Relaxed structures from a DFT study of Fe on Co's site at the basal ⟨a⟩ edge dislocation in Co (P63/mmc)

They can include metastable forms and reference structures, such as a clean host or a free molecule. Learned potentials proposed many of the starting structures, and made any amorphous part.

The defect in the perfect supercell (Co255Fe, net moment 424 μB), relaxed in RPBE with the first 22 atoms held:
256
Lattice="20.1267 0 0 10.0633 16.312 0 0 0 8.7151" pbc="T T T"
Co 8.805 6.117 0.726
Co 11.321 6.117 0.726
Co 18.869 10.195 0.726
Co 21.385 10.195 0.726
Co 10.063 0 1.453
Co 10.063 4.078 1.453
Co 20.127 12.234 1.453
Co 10.063 2.039 2.905
Co 10.063 6.117 2.905
Co 20.127 10.195 2.905
Co 20.126 14.273 2.905
Co 8.805 6.117 5.084
Co 11.321 6.117 5.084
Co 18.869 10.195 5.084
Co 21.385 10.195 5.084
Co 10.063 0 5.81
Co 10.063 4.078 5.81
Co 20.127 12.234 5.81
Co 10.063 2.039 7.263
Co 10.063 6.117 7.263
Co 20.127 10.195 7.263
Co 20.126 14.273 7.263
Co 3.776 2.041 0.726
Co 6.29 2.039 0.727
Co 8.806 2.039 0.727
Co 11.322 2.039 0.727
Co 13.838 2.039 0.727
Co 16.352 2.041 0.725
Co 18.863 2.061 0.724
Co 21.392 2.062 0.725
Co 3.775 6.119 0.726
Co 6.29 6.117 0.727
Co 13.837 6.117 0.726
Co 16.352 6.119 0.726
Co 18.869 6.12 0.727
Co 21.386 6.12 0.727
Co 6.289 10.193 0.726
Co 8.805 10.192 0.727
Co 11.322 10.192 0.727
Co 13.838 10.193 0.726
Co 16.354 10.195 0.727
Co 23.901 10.195 0.726
Co 11.328 14.25 0.723
Co 8.8 14.251 0.724
Co 13.839 14.271 0.726
Co 16.354 14.273 0.727
Co 18.87 14.273 0.727
Co 21.385 14.273 0.727
Co 23.901 14.273 0.727
Co 26.416 14.272 0.725
Co 5.03 -0.001 1.451
Co 7.547 0 1.452
Co 12.578 0 1.451
Co 15.095 0 1.451
Co 17.6 0 1.451
Fe 20.123 -0.001 1.453
Co 5.031 4.078 1.452
Co 7.547 4.077 1.452
Co 12.578 4.078 1.452
Co 15.093 4.079 1.452
Co 17.607 4.083 1.453
Co 20.125 4.08 1.452
Co 22.644 4.083 1.453
Co 5.03 8.156 1.452
Co 7.546 8.155 1.452
Co 10.062 8.153 1.452
Co 12.578 8.155 1.452
Co 15.094 8.156 1.452
Co 17.609 8.157 1.452
Co 20.125 8.158 1.452
Co 22.641 8.157 1.452
Co 7.544 12.228 1.452
Co 10.062 12.231 1.452
Co 12.581 12.227 1.453
Co 15.095 12.233 1.452
Co 17.61 12.234 1.452
Co 22.641 12.234 1.452
Co 25.157 12.233 1.452
Co 12.588 16.31 1.452
Co 2.512 2.035 2.904
Co 5.031 2.04 2.905
Co 7.548 2.039 2.906
Co 12.58 2.039 2.905
Co 15.097 2.04 2.905
Co 17.616 2.035 2.903
Co 20.127 2.061 2.913
Co 5.032 6.117 2.905
Co 7.548 6.116 2.905
Co 12.579 6.116 2.905
Co 15.096 6.117 2.905
Co 17.611 6.12 2.906
Co 20.127 6.12 2.906
Co 22.643 6.12 2.906
Co 7.548 10.192 2.906
Co 10.064 10.192 2.906
Co 12.58 10.192 2.906
Co 15.095 10.195 2.905
Co 17.611 10.196 2.905
Co 22.643 10.196 2.905
Co 25.159 10.195 2.905
Co 10.064 14.251 2.913
Co 12.575 14.277 2.904
Co 15.095 14.272 2.905
Co 17.611 14.273 2.906
Co 22.643 14.273 2.905
Co 25.16 14.273 2.905
Co 27.68 14.277 2.903
Co 1.262 -0.001 3.64
Co 3.774 0 3.631
Co 6.289 0 3.63
Co 8.804 0 3.631
Co 11.32 0 3.631
Co 13.836 0 3.63
Co 16.35 0 3.631
Co 18.863 -0.001 3.639
Co 3.772 4.077 3.63
Co 6.288 4.077 3.63
Co 8.804 4.077 3.631
Co 11.32 4.077 3.631
Co 13.836 4.077 3.63
Co 16.352 4.077 3.63
Co 18.866 4.084 3.632
Co 21.385 4.084 3.633
Co 6.288 8.155 3.63
Co 8.803 8.155 3.63
Co 11.32 8.155 3.63
Co 13.836 8.154 3.63
Co 16.351 8.157 3.63
Co 18.867 8.157 3.631
Co 21.383 8.157 3.63
Co 23.899 8.157 3.63
Co 8.802 12.228 3.633
Co 11.322 12.227 3.633
Co 13.835 12.234 3.63
Co 16.352 12.234 3.631
Co 18.868 12.234 3.631
Co 21.384 12.234 3.631
Co 23.899 12.234 3.63
Co 26.415 12.235 3.63
Co 1.258 2.042 5.088
Co 3.773 2.04 5.084
Co 6.29 2.039 5.084
Co 8.806 2.039 5.084
Co 11.322 2.039 5.084
Co 13.838 2.039 5.084
Co 16.354 2.04 5.083
Co 18.87 2.042 5.087
Co 3.774 6.117 5.084
Co 6.29 6.116 5.084
Co 13.837 6.116 5.084
Co 16.353 6.117 5.083
Co 18.869 6.119 5.086
Co 21.385 6.119 5.086
Co 6.29 10.194 5.083
Co 8.806 10.193 5.086
Co 11.321 10.193 5.086
Co 13.838 10.194 5.084
Co 16.353 10.196 5.084
Co 23.901 10.196 5.084
Co 8.807 14.271 5.088
Co 11.321 14.27 5.087
Co 13.837 14.272 5.083
Co 16.354 14.273 5.084
Co 18.87 14.273 5.084
Co 21.385 14.273 5.084
Co 23.901 14.273 5.084
Co 26.418 14.272 5.083
Co -0.001 0 5.81
Co 2.514 -0.001 5.81
Co 5.031 0 5.809
Co 7.547 0 5.809
Co 12.578 0 5.809
Co 15.093 0 5.809
Co 17.61 0 5.81
Co 2.515 4.08 5.809
Co 5.03 4.078 5.809
Co 7.547 4.077 5.809
Co 12.578 4.077 5.809
Co 15.094 4.078 5.809
Co 17.609 4.08 5.809
Co 20.125 4.078 5.81
Co 5.03 8.156 5.809
Co 7.545 8.155 5.809
Co 10.062 8.154 5.809
Co 12.578 8.154 5.809
Co 15.094 8.156 5.809
Co 17.609 8.157 5.809
Co 20.125 8.158 5.809
Co 22.642 8.157 5.809
Co 7.546 12.232 5.809
Co 10.062 12.233 5.81
Co 12.579 12.231 5.809
Co 15.094 12.233 5.809
Co 17.61 12.234 5.809
Co 22.642 12.234 5.809
Co 25.157 12.234 5.809
Co 2.518 2.041 7.263
Co 5.033 2.04 7.262
Co 7.548 2.039 7.263
Co 12.579 2.039 7.263
Co 15.095 2.04 7.262
Co 17.609 2.041 7.263
Co 20.127 2.037 7.27
Co 5.032 6.117 7.262
Co 7.548 6.116 7.263
Co 12.579 6.116 7.263
Co 15.095 6.117 7.262
Co 17.61 6.12 7.263
Co 20.127 6.12 7.264
Co 22.644 6.12 7.263
Co 7.547 10.192 7.263
Co 10.064 10.191 7.264
Co 12.581 10.192 7.263
Co 15.096 10.195 7.262
Co 17.611 10.196 7.263
Co 22.643 10.196 7.263
Co 25.158 10.195 7.262
Co 10.064 14.275 7.27
Co 12.582 14.271 7.263
Co 15.097 14.272 7.262
Co 17.612 14.273 7.263
Co 22.643 14.273 7.263
Co 25.158 14.272 7.262
Co 27.673 14.271 7.263
Co 1.262 -0.001 7.981
Co 3.776 0 7.987
Co 6.289 0 7.988
Co 8.804 0 7.989
Co 11.32 0 7.988
Co 13.835 0 7.987
Co 16.349 0 7.987
Co 18.861 -0.001 7.981
Co 3.773 4.079 7.989
Co 6.289 4.078 7.988
Co 8.804 4.077 7.988
Co 11.32 4.077 7.988
Co 13.836 4.078 7.988
Co 16.351 4.079 7.988
Co 18.866 4.084 7.986
Co 21.384 4.084 7.986
Co 6.288 8.155 7.988
Co 8.803 8.155 7.988
Co 11.32 8.155 7.988
Co 13.836 8.155 7.988
Co 16.351 8.157 7.988
Co 18.867 8.157 7.988
Co 21.384 8.157 7.988
Co 23.899 8.157 7.988
Co 8.803 12.227 7.986
Co 11.321 12.227 7.986
Co 13.836 12.232 7.989
Co 16.352 12.234 7.988
Co 18.868 12.234 7.988
Co 21.383 12.234 7.988
Co 23.899 12.234 7.988
Co 26.415 12.232 7.988
